Relaxed structures: Zn0.625Cd0.375S0.0625Se0.75Te0.1875/Cd0.8125Mg0.1875S on InP(001)

Each layer is strained to the substrate's lattice, and an alloy is one quasirandom cell.

Bulk Zn0.625Cd0.375S0.0625Se0.75Te0.1875, strained in its (001) plane (6 Cd, 1 S, 12 Se, 3 Te and 10 Zn atoms), relaxed in r2SCAN+rVV10:
32
Lattice="8.3226 0 0 0 8.3226 0 0 0 11.7751" pbc="T T T"
Cd 4.168 4.096 0.515
Cd 4.099 0.051 0.667
Cd 8.292 4.27 0.676
Zn 0.021 8.244 0.777
Se 6.312 8.3 2.089
Se 6.183 4.158 2.216
Se 1.971 8.309 2.299
Te 2.116 4.162 2.42
Cd 6.283 2.017 3.728
Cd 6.273 6.282 3.748
Zn 2.024 1.943 3.822
Zn 2.043 6.372 3.835
Se 4.076 1.913 5.181
Se 4.079 6.4 5.185
Se 0.064 2.046 5.32
Se 0.07 6.272 5.329
Zn 8.283 4.147 6.638
Cd 4.231 4.162 6.553
Zn 0.018 0.01 6.726
Zn 4.145 8.306 6.689
Se 6.223 0.007 8.032
Se 2.104 8.318 8.081
Te 2.022 4.17 8.2
Se 6.334 4.177 8.152
Zn 2.228 1.951 9.548
Zn 6.149 2.045 9.452
Zn 6.27 6.31 9.471
Zn 2.058 6.378 9.58
S 4.203 2.025 10.796
Se 4.185 6.287 10.818
Te 0.005 1.957 10.941
Se 8.306 6.403 10.921

A superlattice of the two layers (30 Cd, 5 Mg, 25 S, 19 Se, 4 Te and 13 Zn atoms), relaxed in r2SCAN:
96
Lattice="8.3226 0 0 0 8.3226 0 0 0 34.8411" pbc="T T T"
Cd 4.163 4.182 0.703
Cd 8.297 4.182 0.687
Zn 0.027 8.31 0.704
Cd 4.062 8.311 0.816
Se 6.354 8.321 2.098
Se 6.237 4.162 2.29
Se 1.903 8.316 2.351
Te 2.06 4.168 2.5
Cd 6.283 2.004 3.767
Cd 6.316 6.317 3.77
Zn 2.008 1.939 3.875
Zn 1.998 6.385 3.883
Se 4.073 1.919 5.207
Se 4.084 6.41 5.172
Se 0.055 2.052 5.368
Se 0.063 6.279 5.398
Cd 4.229 4.182 6.561
Zn 8.282 4.148 6.69
Zn 4.143 8.301 6.696
Zn 0.014 0.022 6.764
Se 6.215 0.008 8.044
Se 2.109 8.321 8.09
Te 2.03 4.169 8.228
Se 6.326 4.181 8.176
Zn 6.152 2.042 9.459
Zn 6.276 6.318 9.482
Zn 2.226 1.944 9.565
Zn 2.059 6.387 9.585
S 4.208 2.014 10.79
Se 4.191 6.301 10.81
Se 8.311 6.426 10.933
Te 0.002 1.935 10.954
Cd 4.162 4.097 12.245
Cd 4.134 0.051 12.442
Cd 8.292 4.272 12.416
Zn 0.025 8.245 12.604
Se 6.177 4.157 13.933
Se 6.306 8.299 13.92
Te 2.122 4.149 14.138
Se 2.024 8.305 14.083
Cd 6.24 2.067 15.502
Cd 6.196 6.229 15.523
Zn 2.063 1.957 15.578
Zn 2.104 6.335 15.573
Se 0.078 2.042 17.002
Se 4.066 2.092 17.007
Se 4.054 6.216 17.039
Se 0.085 6.266 16.958
Mg 4.13 4.148 18.538
Cd 0.024 4.172 18.544
Cd 4.159 0.003 18.591
Cd 0.002 8.297 18.622
S 2.142 4.155 19.946
S 6.177 4.225 19.906
S 2.09 8.316 20.052
S 6.232 8.262 20.052
Cd 2.097 2.106 21.436
Cd 6.223 2.125 21.363
Cd 2.106 6.204 21.445
Mg 6.225 6.203 21.377
S 8.302 2.088 22.815
S 4.245 6.167 22.819
S 8.25 6.228 22.753
S 4.18 2.142 22.874
Mg 4.171 4.169 24.225
Cd 4.176 8.3 24.206
Cd 8.311 8.301 24.23
Cd 8.311 4.177 24.25
S 2.147 4.165 25.587
S 6.172 4.16 25.609
S 2.093 8.318 25.663
S 6.233 8.319 25.688
Cd 2.115 2.108 27.088
Cd 6.212 2.107 27.09
Cd 2.117 6.214 27.089
Cd 6.206 6.212 27.092
S 8.32 2.109 28.495
S 8.322 6.216 28.479
S 4.169 2.165 28.597
S 4.163 6.155 28.59
Cd 4.183 8.319 29.92
Cd 8.303 8.317 29.888
Mg 4.188 4.165 30.015
Cd 8.292 4.17 29.976
S 2.07 0.001 31.307
S 2.12 4.165 31.33
S 6.203 4.223 31.436
S 6.255 8.261 31.379
Cd 6.263 2.048 32.789
Cd 2.058 2.07 32.754
Cd 2.068 6.256 32.765
Mg 6.258 6.277 32.796
S 4.207 6.277 34.125
S 4.143 2.057 34.18
S 8.285 6.371 34.196
S 0.019 1.957 34.256
